Relaxed structures from a DFT study of Hf in place of Al at the 180° domain wall on (10-10) in wurtzite AlN

They can include metastable forms and reference structures, such as a clean host or a free molecule. Learned potentials proposed many of the starting structures, and made any amorphous part.

The defect with the wall at one place (Al215HfN216, charge +1), relaxed in r2SCAN+rVV10:
432
Lattice="14.9181 0 0 0 12.4148 0 -0.0006 1.5534 24.2525" pbc="T T T"
N 2.709 2.242 0.939
Al 4.63 2.242 0.948
N 7.681 2.242 0.94
N 12.655 2.243 0.943
N 2.71 5.346 0.94
Al 4.63 5.346 0.949
N 7.68 5.346 0.94
N 12.653 5.347 0.947
N 2.71 8.45 0.94
Al 4.63 8.45 0.949
N 7.68 8.45 0.94
N 12.653 8.449 0.946
N 2.709 11.554 0.939
Al 4.63 11.554 0.948
N 7.681 11.554 0.94
N 12.655 11.553 0.943
Al 9.6 2.243 0.95
Al 14.574 2.243 0.953
Al 9.6 5.346 0.95
Al 14.572 5.348 0.958
Al 9.6 8.45 0.95
Al 14.572 8.448 0.958
Al 9.6 11.553 0.95
Al 14.574 11.554 0.953
N 0.24 0.691 1.815
Al 2.128 0.691 1.804
N 5.212 0.691 1.813
Al 7.099 0.691 1.804
N 10.184 0.691 1.814
Al 12.072 0.691 1.806
N 0.24 3.794 1.815
Al 2.128 3.795 1.804
N 5.212 3.794 1.813
Al 7.099 3.794 1.804
N 10.184 3.794 1.814
Al 12.071 3.794 1.807
N 0.241 6.898 1.82
Al 2.128 6.898 1.805
N 5.212 6.898 1.814
Al 7.099 6.898 1.805
N 10.183 6.898 1.815
Al 12.07 6.898 1.809
N 0.24 10.002 1.815
Al 2.128 10.002 1.804
N 5.212 10.002 1.813
Al 7.099 10.002 1.804
N 10.184 10.002 1.814
Al 12.071 10.002 1.807
N 2.719 0.691 3.601
Al 4.615 0.691 3.61
N 7.691 0.691 3.601
Al 9.587 0.691 3.61
N 12.664 0.691 3.603
Al 14.561 0.691 3.611
N 2.719 3.794 3.601
Al 4.615 3.794 3.61
N 7.691 3.794 3.602
Al 9.587 3.794 3.611
N 12.664 3.794 3.603
Al 14.561 3.794 3.612
N 2.72 6.898 3.602
Al 4.615 6.898 3.61
N 7.691 6.898 3.602
Al 9.586 6.898 3.611
N 12.664 6.898 3.605
Al 14.56 6.898 3.614
N 2.719 10.002 3.601
Al 4.615 10.002 3.61
N 7.691 10.002 3.602
Al 9.587 10.002 3.611
N 12.664 10.002 3.603
Al 14.56 10.002 3.611
N 0.233 2.242 4.497
Al 2.129 2.243 4.489
N 5.205 2.243 4.497
Al 7.101 2.243 4.49
N 10.177 2.242 4.497
Al 12.073 2.243 4.491
N 0.233 5.346 4.498
Al 2.129 5.346 4.49
N 5.205 5.346 4.497
Al 7.101 5.346 4.49
N 10.177 5.346 4.498
Al 12.073 5.346 4.491
N 0.233 8.451 4.497
Al 2.129 8.45 4.489
N 5.205 8.45 4.497
Al 7.101 8.45 4.49
N 10.177 8.45 4.497
Al 12.073 8.45 4.49
N 0.233 11.554 4.497
Al 2.129 11.554 4.489
N 5.205 11.554 4.497
Al 7.101 11.554 4.49
N 10.177 11.554 4.497
Al 12.073 11.554 4.49
N 2.727 2.243 6.285
Al 4.614 2.243 6.296
N 7.698 2.243 6.286
Al 9.585 2.243 6.295
N 12.671 2.243 6.286
Al 14.559 2.243 6.294
N 2.727 5.346 6.285
Al 4.614 5.346 6.296
N 7.698 5.346 6.286
Al 9.585 5.346 6.296
N 12.671 5.347 6.286
Al 14.559 5.347 6.295
N 2.727 8.45 6.284
Al 4.614 8.45 6.296
N 7.697 8.45 6.285
Al 9.585 8.45 6.295
N 12.671 8.45 6.285
Al 14.559 8.45 6.293
N 2.727 11.554 6.285
Al 4.614 11.554 6.296
N 7.698 11.554 6.285
Al 9.585 11.554 6.295
N 12.671 11.554 6.285
Al 14.559 11.553 6.294
Al 2.144 0.691 7.149
Al 12.087 0.691 7.15
Al 2.144 3.795 7.149
Al 12.087 3.795 7.15
Al 2.144 6.899 7.149
Al 12.086 6.899 7.149
Al 2.144 10.002 7.149
Al 12.086 10.002 7.149
N 0.224 0.691 7.155
N 5.195 0.691 7.16
Al 7.115 0.691 7.151
N 10.167 0.691 7.158
N 0.224 3.795 7.155
N 5.195 3.795 7.16
Al 7.115 3.795 7.151
N 10.167 3.795 7.158
N 0.224 6.9 7.155
N 5.195 6.898 7.16
Al 7.115 6.899 7.152
N 10.166 6.899 7.157
N 0.224 10.001 7.155
N 5.195 10.002 7.16
Al 7.115 10.002 7.152
N 10.166 10.002 7.157
Al 0.321 0.689 9.028
N 2.241 0.691 9.031
Al 5.295 0.691 9.035
N 7.214 0.691 9.032
Al 10.265 0.69 9.033
N 12.185 0.69 9.03
Al 0.321 3.797 9.028
N 2.241 3.795 9.031
Al 5.295 3.795 9.035
N 7.214 3.795 9.032
Al 10.265 3.796 9.033
N 12.185 3.796 9.03
Al 0.322 6.902 9.028
N 2.241 6.9 9.03
Al 5.295 6.899 9.035
N 7.213 6.899 9.032
Al 10.265 6.9 9.033
N 12.184 6.901 9.028
Al 0.322 9.999 9.028
N 2.241 10.001 9.03
Al 5.295 10.002 9.035
N 7.213 10.002 9.032
Al 10.265 10.001 9.033
N 12.184 10 9.028
Al 2.824 2.243 9.888
N 4.711 2.243 9.907
Al 7.796 2.243 9.89
N 9.684 2.243 9.903
Al 12.767 2.243 9.885
N 14.655 2.243 9.894
Al 2.825 5.348 9.888
N 4.712 5.347 9.906
Al 7.795 5.347 9.891
N 9.682 5.348 9.903
Al 12.767 5.35 9.884
N 14.655 5.351 9.893
Al 2.824 8.45 9.891
N 4.711 8.45 9.907
Al 7.795 8.45 9.892
N 9.683 8.45 9.905
Al 12.767 8.45 9.889
N 14.656 8.45 9.903
N 14.655 11.55 9.893
Al 2.825 11.553 9.888
N 4.712 11.554 9.906
Al 7.795 11.553 9.891
N 9.682 11.553 9.903
Al 12.767 11.551 9.884
Al 0.337 2.243 11.678
N 2.233 2.243 11.693
Al 5.314 2.243 11.695
N 7.207 2.243 11.693
Al 10.282 2.243 11.691
N 12.178 2.243 11.69
N 2.234 5.349 11.691
Al 5.312 5.349 11.695
N 7.206 5.348 11.694
Al 0.34 5.358 11.675
Al 10.281 5.35 11.691
N 12.176 5.352 11.686
Al 0.338 8.451 11.692
N 2.232 8.451 11.694
Al 5.311 8.451 11.697
N 7.205 8.451 11.694
Al 10.282 8.451 11.694
N 12.178 8.451 11.691
Al 0.339 11.543 11.675
N 12.176 11.549 11.686
N 2.234 11.552 11.691
Al 5.312 11.552 11.695
N 7.206 11.553 11.694
Al 10.281 11.551 11.691
Al 2.827 3.798 12.575
N 4.723 3.795 12.592
Al 7.795 3.796 12.581
N 9.692 3.796 12.584
Al 12.76 3.802 12.567
N 14.661 3.807 12.555
Al 2.822 6.9 12.584
N 4.72 6.898 12.592
Al 7.793 6.9 12.585
N 9.692 6.9 12.589
Al 12.764 6.901 12.58
N 14.665 6.899 12.588
Al 2.822 10.001 12.584
N 4.72 10.003 12.592
Al 7.793 10.002 12.585
N 9.692 10.002 12.589
Al 12.764 10.001 12.58
N 14.665 10.003 12.588
Al 2.827 13.104 12.575
N 4.723 13.106 12.592
Al 7.795 13.105 12.581
N 9.692 13.105 12.584
Al 12.76 13.099 12.567
N 14.661 13.095 12.555
Al 0.341 3.831 14.318
Al 0.341 13.071 14.318
N 2.233 3.794 14.38
Al 5.326 3.799 14.377
N 7.221 3.794 14.383
Al 10.272 3.806 14.371
N 12.169 3.81 14.367
Al 0.336 6.905 14.375
N 2.233 6.897 14.383
Al 5.312 6.9 14.38
N 7.207 6.899 14.382
Al 10.282 6.903 14.377
N 12.181 6.901 14.378
Al 0.336 9.997 14.375
N 2.233 10.004 14.383
Al 5.312 10.001 14.38
N 7.207 10.002 14.382
Al 10.282 9.999 14.377
N 12.182 10 14.379
N 2.233 13.107 14.38
Al 5.326 13.102 14.377
N 7.221 13.107 14.383
Al 10.272 13.096 14.371
N 12.169 13.092 14.367
N 14.619 2.244 15.13
Al 2.863 2.243 15.24
Al 12.712 2.244 15.218
N 4.741 2.243 15.275
Al 7.81 2.243 15.278
N 9.719 2.243 15.282
N 4.726 5.345 15.281
N 14.667 5.342 15.281
Al 2.831 5.35 15.275
Al 7.799 5.351 15.275
N 9.694 5.351 15.276
Al 12.76 5.353 15.272
Al 2.826 8.451 15.276
N 4.721 8.451 15.28
Al 7.796 8.451 15.277
N 9.694 8.451 15.279
Al 12.765 8.451 15.276
N 14.667 8.451 15.281
Al 12.76 11.548 15.272
Al 2.831 11.551 15.275
N 4.726 11.557 15.281
Al 7.799 11.55 15.275
N 9.694 11.55 15.276
N 14.667 11.56 15.282
Hf 0.262 2.244 17.071
N 2.303 2.244 17.071
Al 5.326 2.244 17.072
N 7.223 2.244 17.071
Al 10.304 2.244 17.071
N 12.26 2.244 17.07
N 2.234 5.347 17.072
N 7.221 5.346 17.072
Al 0.341 5.412 17.072
Al 5.326 5.352 17.07
Al 10.272 5.359 17.067
N 12.169 5.364 17.065
Al 0.34 8.451 17.072
N 2.237 8.451 17.07
Al 5.313 8.451 17.07
N 7.209 8.451 17.07
Al 10.278 8.451 17.071
N 12.175 8.451 17.068
Al 0.341 11.49 17.072
Al 5.326 11.55 17.07
Al 10.272 11.543 17.067
N 12.169 11.538 17.065
N 2.234 11.555 17.072
N 7.221 11.556 17.072
Al 2.864 3.826 17.986
N 4.742 3.799 17.97
Al 7.811 3.795 17.968
N 9.72 3.792 17.967
Al 12.711 3.844 17.998
N 14.619 3.921 18.044
Al 2.831 6.906 17.971
N 4.725 6.898 17.967
Al 7.797 6.902 17.97
N 9.693 6.902 17.971
Al 12.762 6.911 17.972
N 14.661 6.923 17.978
Al 2.831 9.996 17.971
N 4.725 10.004 17.967
Al 7.797 9.999 17.97
N 9.693 10 17.971
Al 12.762 9.991 17.972
N 14.661 9.979 17.978
N 14.619 12.981 18.044
Al 2.864 13.076 17.986
N 4.742 13.103 17.97
Al 7.811 13.107 17.968
N 9.72 13.109 17.967
Al 12.711 13.058 17.998
Al 0.339 3.83 19.828
N 2.233 3.797 19.76
Al 5.324 3.797 19.769
N 7.22 3.796 19.759
Al 10.271 3.798 19.779
N 12.169 3.8 19.781
Al 0.334 6.908 19.775
N 2.233 6.899 19.76
Al 5.311 6.901 19.765
N 7.208 6.9 19.761
Al 10.278 6.902 19.767
N 12.179 6.9 19.763
Al 0.334 9.994 19.775
N 2.233 10.004 19.76
Al 5.311 10.002 19.765
N 7.208 10.002 19.761
Al 10.278 10.001 19.767
N 12.179 10.002 19.763
Al 0.339 13.073 19.828
N 2.233 13.105 19.76
Al 5.324 13.105 19.769
N 7.22 13.106 19.759
Al 10.271 13.104 19.779
N 12.169 13.102 19.781
Al 2.833 2.244 20.658
N 4.726 2.244 20.653
Al 7.801 2.244 20.658
N 9.694 2.244 20.663
Al 12.762 2.244 20.665
N 14.665 2.244 20.654
N 4.724 5.346 20.656
Al 2.831 5.354 20.661
Al 7.799 5.351 20.657
N 9.693 5.351 20.661
Al 12.764 5.358 20.671
N 14.661 5.368 20.687
Al 2.826 8.451 20.657
N 4.72 8.451 20.656
Al 7.798 8.451 20.656
N 9.693 8.451 20.66
Al 12.768 8.451 20.661
N 14.664 8.451 20.668
Al 2.831 11.548 20.661
Al 12.764 11.544 20.671
N 14.661 11.534 20.687
N 4.724 11.556 20.656
Al 7.799 11.551 20.657
N 9.693 11.551 20.661
N 2.225 2.244 22.442
N 7.198 2.244 22.445
N 2.226 5.348 22.447
N 7.198 5.348 22.446
N 2.225 8.451 22.446
N 7.198 8.451 22.445
N 2.226 11.554 22.447
N 7.198 11.555 22.446
Al 0.337 2.244 22.472
Al 5.312 2.244 22.461
Al 10.282 2.244 22.466
N 12.172 2.244 22.452
Al 5.312 5.348 22.461
Al 10.28 5.35 22.465
Al 0.339 5.357 22.482
N 12.168 5.35 22.456
Al 0.337 8.451 22.47
Al 5.311 8.451 22.459
Al 10.281 8.451 22.462
N 12.169 8.451 22.45
Al 0.339 11.545 22.482
Al 5.312 11.554 22.461
Al 10.28 11.553 22.465
N 12.168 11.552 22.456
Al 2.81 3.796 23.318
N 4.728 3.795 23.318
Al 7.78 3.796 23.318
N 9.7 3.796 23.322
Al 12.751 3.798 23.323
N 14.673 3.796 23.323
Al 2.81 6.901 23.319
N 4.728 6.9 23.319
Al 7.779 6.9 23.318
N 9.698 6.901 23.322
Al 12.752 6.902 23.326
N 14.672 6.904 23.333
Al 2.811 10.001 23.319
N 4.729 10.003 23.319
Al 7.779 10.002 23.318
N 9.698 10.002 23.322
Al 12.752 10 23.326
N 14.672 9.998 23.333
Al 2.81 13.107 23.318
N 4.728 13.107 23.318
Al 7.781 13.106 23.318
N 9.7 13.107 23.322
Al 12.751 13.105 23.323
N 14.673 13.106 23.323

The defect with the wall at one place (Al215HfN216, charge +1), relaxed in r2SCAN+rVV10:
432
Lattice="14.9181 0 0 0 12.4148 0 -0.0006 1.5534 24.2525" pbc="T T T"
N 2.726 2.244 0.937
Al 4.646 2.243 0.941
N 7.697 2.243 0.94
Al 9.616 2.243 0.944
N 12.669 2.244 0.939
Al 14.589 2.246 0.936
N 2.726 5.344 0.937
Al 4.646 5.345 0.941
N 7.697 5.346 0.94
Al 9.616 5.346 0.944
N 12.669 5.345 0.939
Al 14.589 5.343 0.936
N 2.725 8.449 0.938
Al 4.645 8.449 0.942
N 7.697 8.45 0.941
Al 9.616 8.45 0.944
N 12.67 8.449 0.939
Al 14.59 8.448 0.937
N 2.725 11.555 0.938
Al 4.645 11.554 0.942
N 7.697 11.554 0.941
Al 9.616 11.554 0.944
N 12.67 11.554 0.94
Al 14.59 11.555 0.937
N 0.256 0.695 1.802
Al 2.144 0.694 1.793
N 5.228 0.691 1.811
Al 7.115 0.691 1.8
N 10.199 0.691 1.815
Al 12.085 0.692 1.796
N 0.254 3.794 1.812
Al 2.143 3.794 1.797
N 5.228 3.794 1.813
Al 7.115 3.794 1.801
N 10.199 3.794 1.816
Al 12.086 3.794 1.8
N 0.256 6.894 1.802
Al 2.144 6.895 1.793
N 5.228 6.897 1.812
Al 7.115 6.897 1.8
N 10.199 6.898 1.815
Al 12.085 6.897 1.796
N 0.255 10.002 1.803
Al 2.143 10.002 1.793
N 5.227 10.002 1.812
Al 7.114 10.002 1.799
N 10.199 10.002 1.815
Al 12.086 10.002 1.796
N 2.735 0.696 3.595
Al 4.63 0.694 3.6
N 7.704 0.692 3.603
Al 9.598 0.693 3.604
N 12.676 0.693 3.6
Al 14.571 0.702 3.584
N 2.732 3.794 3.599
Al 4.628 3.794 3.603
N 7.705 3.794 3.603
Al 9.599 3.794 3.606
N 12.678 3.794 3.603
Al 14.573 3.794 3.601
N 2.735 6.893 3.595
Al 4.63 6.895 3.6
N 7.704 6.898 3.603
Al 9.598 6.896 3.604
N 12.676 6.896 3.6
Al 14.571 6.887 3.584
N 2.732 10.002 3.599
Al 4.629 10.002 3.6
N 7.703 10.002 3.602
Al 9.596 10.002 3.604
N 12.677 10.002 3.602
Al 14.573 10.002 3.587
N 0.245 2.243 4.497
Al 2.146 2.244 4.489
N 5.218 2.244 4.498
Al 7.117 2.244 4.494
N 10.191 2.243 4.501
Al 12.088 2.244 4.492
N 0.245 5.346 4.497
Al 2.146 5.345 4.489
N 5.218 5.346 4.498
Al 7.117 5.345 4.494
N 10.191 5.347 4.501
Al 12.088 5.345 4.493
N 0.249 8.438 4.463
Al 2.15 8.443 4.476
N 5.218 8.449 4.493
Al 7.115 8.449 4.489
N 10.187 8.45 4.501
Al 12.083 8.448 4.483
N 0.249 11.565 4.464
Al 2.15 11.561 4.475
N 5.218 11.555 4.493
Al 7.115 11.555 4.489
N 10.187 11.554 4.501
Al 12.083 11.556 4.483
Al 14.57 8.415 6.226
Al 14.57 11.589 6.226
N 2.729 2.245 6.287
Al 4.628 2.247 6.286
N 7.703 2.243 6.291
Al 9.598 2.244 6.289
N 12.677 2.241 6.292
Al 14.574 2.248 6.283
N 2.729 5.344 6.287
Al 4.628 5.343 6.286
N 7.703 5.346 6.291
Al 9.598 5.345 6.289
N 12.677 5.348 6.292
Al 14.574 5.341 6.283
N 2.741 8.436 6.276
Al 4.638 8.44 6.28
Al 9.584 8.446 6.286
N 7.689 8.451 6.292
N 12.677 8.451 6.289
N 2.741 11.569 6.276
Al 4.638 11.564 6.28
N 7.689 11.553 6.292
Al 9.584 11.558 6.286
N 12.677 11.553 6.289
N 0.291 10.002 7.038
Al 2.198 10.002 7.127
Al 12.047 10.002 7.149
N 0.244 0.685 7.19
Al 2.15 0.697 7.181
N 5.216 0.695 7.185
Al 7.111 0.695 7.184
N 10.184 0.688 7.19
Al 12.079 0.694 7.183
N 0.243 3.795 7.189
Al 2.145 3.795 7.184
N 5.216 3.795 7.187
Al 7.114 3.795 7.185
N 10.189 3.795 7.188
Al 12.084 3.795 7.184
N 0.244 6.904 7.19
Al 2.15 6.892 7.181
N 5.216 6.894 7.185
Al 7.111 6.894 7.184
N 10.184 6.901 7.19
Al 12.079 6.895 7.184
N 5.19 10.002 7.19
Al 7.1 10.002 7.187
N 10.169 10.002 7.184
N 2.741 0.708 8.973
Al 4.638 0.703 8.976
N 7.689 0.69 8.98
Al 9.584 0.696 8.979
N 12.676 0.691 8.981
Al 14.569 0.756 8.98
N 2.735 3.795 8.977
Al 4.632 3.795 8.979
N 7.701 3.795 8.979
Al 9.597 3.795 8.979
N 12.673 3.795 8.979
Al 14.57 3.795 8.98
Al 14.569 6.833 8.98
N 2.741 6.882 8.973
Al 4.638 6.887 8.976
N 7.689 6.9 8.981
Al 9.584 6.894 8.979
N 12.676 6.899 8.981
N 2.65 10.002 8.979
Al 4.606 10.002 8.98
N 7.687 10.002 8.98
Al 9.584 10.002 8.98
N 12.606 10.002 8.98
Hf 14.648 10.002 8.979
N 5.217 2.246 9.88
Al 7.113 2.246 9.879
N 10.185 2.242 9.876
Al 12.079 2.25 9.88
N 0.249 2.267 9.887
Al 2.148 2.255 9.881
N 0.249 5.323 9.887
Al 2.148 5.335 9.881
N 5.217 5.344 9.88
Al 7.113 5.343 9.879
N 10.185 5.348 9.876
Al 12.079 5.34 9.88
Al 2.199 8.402 9.906
N 10.168 8.447 9.879
Al 12.046 8.419 9.895
N 5.19 8.454 9.876
Al 7.099 8.451 9.877
Al 2.198 11.603 9.906
N 5.19 11.551 9.876
Al 7.099 11.553 9.877
N 10.168 11.558 9.879
Al 12.046 11.585 9.895
N 0.291 8.325 9.952
N 0.291 11.68 9.953
N 2.731 2.244 11.671
Al 4.632 2.245 11.676
N 7.702 2.244 11.669
Al 9.599 2.244 11.674
N 12.676 2.243 11.668
Al 14.576 2.252 11.684
N 2.731 5.346 11.671
Al 4.632 5.345 11.676
N 7.702 5.346 11.669
Al 9.598 5.345 11.674
N 12.676 5.348 11.668
Al 14.576 5.338 11.684
N 2.74 8.446 11.69
Al 4.639 8.448 11.688
Al 9.585 8.449 11.678
N 12.677 8.449 11.669
Al 14.571 8.416 11.737
N 7.689 8.45 11.668
N 2.741 11.559 11.69
Al 4.639 11.557 11.688
N 7.689 11.555 11.668
Al 9.585 11.556 11.678
N 12.677 11.556 11.669
Al 14.571 11.588 11.737
N 0.246 3.795 12.577
Al 2.142 3.795 12.57
N 5.217 3.795 12.568
Al 7.112 3.795 12.565
N 10.19 3.795 12.565
Al 12.084 3.795 12.565
N 0.249 6.878 12.596
Al 2.146 6.888 12.58
N 5.217 6.895 12.57
Al 7.111 6.895 12.566
N 10.186 6.9 12.565
Al 12.078 6.892 12.57
N 0.244 10.002 12.563
Al 2.148 10.002 12.573
N 5.216 10.002 12.572
Al 7.108 10.002 12.567
N 10.184 10.002 12.562
Al 12.077 10.002 12.566
N 0.249 13.127 12.596
Al 2.146 13.116 12.58
N 5.217 13.11 12.57
Al 7.111 13.11 12.566
N 10.186 13.105 12.565
Al 12.078 13.113 12.57
N 2.74 3.795 14.359
Al 4.629 3.795 14.371
N 7.712 3.795 14.354
Al 9.599 3.795 14.368
N 12.684 3.795 14.355
Al 14.573 3.795 14.378
N 2.742 6.896 14.364
Al 4.63 6.897 14.374
N 7.711 6.899 14.355
Al 9.598 6.898 14.37
N 12.684 6.898 14.356
Al 14.571 6.889 14.391
N 2.738 10.003 14.361
Al 4.627 10.003 14.375
N 7.711 10.003 14.354
Al 9.598 10.003 14.37
N 12.685 10.003 14.351
Al 14.572 10.003 14.38
N 2.742 13.109 14.364
Al 4.63 13.109 14.374
N 7.711 13.106 14.355
Al 9.598 13.107 14.37
N 12.684 13.107 14.356
Al 14.571 13.116 14.391
N 0.237 2.248 15.242
Al 2.158 2.246 15.235
N 5.211 2.245 15.231
Al 7.13 2.244 15.227
N 10.181 2.244 15.228
Al 12.099 2.245 15.228
N 0.238 5.342 15.242
Al 2.158 5.344 15.235
N 5.211 5.346 15.231
Al 7.13 5.346 15.227
N 10.181 5.347 15.228
Al 12.099 5.345 15.228
N 0.237 8.45 15.232
Al 2.159 8.449 15.232
N 5.21 8.45 15.23
Al 7.129 8.45 15.226
N 10.182 8.451 15.227
Al 12.1 8.451 15.227
N 0.237 11.555 15.232
Al 2.159 11.556 15.232
N 5.21 11.555 15.23
Al 7.129 11.555 15.227
N 10.182 11.554 15.227
Al 12.1 11.555 15.227
Al 0.338 2.245 17.12
N 2.257 2.244 17.108
Al 5.31 2.244 17.112
N 7.23 2.244 17.102
Al 10.28 2.244 17.11
N 12.2 2.244 17.102
Al 0.338 5.345 17.119
N 2.257 5.346 17.108
Al 5.31 5.347 17.112
N 7.23 5.347 17.102
Al 10.28 5.347 17.11
N 12.2 5.347 17.102
Al 0.337 8.451 17.115
N 2.256 8.451 17.105
Al 5.31 8.451 17.111
N 7.23 8.451 17.101
Al 10.28 8.451 17.11
N 12.201 8.451 17.1
Al 0.336 11.555 17.115
N 2.256 11.555 17.105
Al 5.31 11.555 17.112
N 7.23 11.555 17.101
Al 10.28 11.555 17.11
N 12.201 11.555 17.1
Al 2.841 3.795 17.971
N 4.727 3.795 17.977
Al 7.811 3.795 17.966
N 9.698 3.795 17.975
Al 12.782 3.795 17.967
N 14.669 3.795 17.981
Al 2.84 6.899 17.968
N 4.726 6.899 17.975
Al 7.811 6.899 17.966
N 9.698 6.9 17.974
Al 12.782 6.899 17.965
N 14.67 6.899 17.977
Al 2.839 10.003 17.968
N 4.726 10.003 17.975
Al 7.811 10.003 17.965
N 9.698 10.003 17.974
Al 12.782 10.003 17.966
N 14.67 10.003 17.976
Al 2.84 13.107 17.969
N 4.726 13.106 17.976
Al 7.811 13.106 17.966
N 9.698 13.106 17.974
Al 12.782 13.107 17.966
N 14.67 13.106 17.977
Al 0.35 3.796 19.775
N 2.246 3.795 19.766
Al 5.324 3.795 19.773
N 7.219 3.796 19.764
Al 10.295 3.796 19.772
N 12.19 3.796 19.763
Al 0.35 6.9 19.773
N 2.246 6.9 19.764
Al 5.324 6.899 19.772
N 7.219 6.899 19.763
Al 10.295 6.899 19.771
N 12.191 6.9 19.762
Al 0.35 10.003 19.772
N 2.246 10.003 19.764
Al 5.323 10.003 19.772
N 7.219 10.003 19.763
Al 10.295 10.003 19.771
N 12.191 10.003 19.762
Al 0.35 13.106 19.773
N 2.246 13.107 19.765
Al 5.323 13.107 19.772
N 7.219 13.107 19.763
Al 10.295 13.107 19.771
N 12.191 13.107 19.763
Al 2.837 2.244 20.653
N 4.733 2.244 20.659
Al 7.809 2.244 20.652
N 9.705 2.244 20.659
Al 12.781 2.244 20.651
N 14.677 2.243 20.659
Al 2.837 5.348 20.652
N 4.733 5.348 20.659
Al 7.809 5.348 20.651
N 9.705 5.348 20.658
Al 12.781 5.348 20.651
N 14.677 5.348 20.658
Al 2.837 8.451 20.652
N 4.733 8.451 20.659
Al 7.809 8.451 20.651
N 9.705 8.451 20.659
Al 12.781 8.451 20.651
N 14.677 8.451 20.658
Al 2.837 11.555 20.652
N 4.733 11.555 20.659
Al 7.809 11.555 20.651
N 9.705 11.555 20.659
Al 12.781 11.555 20.651
N 14.677 11.554 20.658
N 2.239 2.244 22.447
N 7.212 2.244 22.447
N 12.183 2.244 22.446
N 2.239 5.348 22.446
N 7.213 5.348 22.447
N 12.183 5.348 22.445
N 2.239 8.451 22.447
N 7.212 8.451 22.447
N 12.183 8.451 22.446
N 2.239 11.555 22.447
N 7.212 11.555 22.447
N 12.183 11.555 22.446
Al 0.351 2.244 22.456
Al 5.325 2.244 22.457
Al 10.296 2.244 22.457
Al 0.351 5.348 22.455
Al 5.325 5.348 22.456
Al 10.296 5.348 22.457
Al 0.351 8.451 22.456
Al 5.325 8.451 22.456
Al 10.296 8.451 22.457
Al 0.351 11.555 22.456
Al 5.325 11.555 22.457
Al 10.296 11.555 22.457
Al 2.824 3.796 23.311
N 4.743 3.796 23.319
Al 7.795 3.796 23.313
N 9.715 3.796 23.321
Al 12.766 3.796 23.31
N 14.686 3.797 23.316
Al 2.824 6.899 23.311
N 4.743 6.899 23.319
Al 7.795 6.899 23.313
N 9.715 6.899 23.321
Al 12.765 6.899 23.31
N 14.686 6.898 23.316
Al 2.823 10.003 23.311
N 4.743 10.003 23.319
Al 7.795 10.003 23.313
N 9.715 10.003 23.321
Al 12.766 10.003 23.311
N 14.686 10.003 23.316
Al 2.823 13.107 23.311
N 4.743 13.107 23.319
Al 7.795 13.107 23.313
N 9.715 13.107 23.321
Al 12.766 13.107 23.311
N 14.686 13.107 23.316
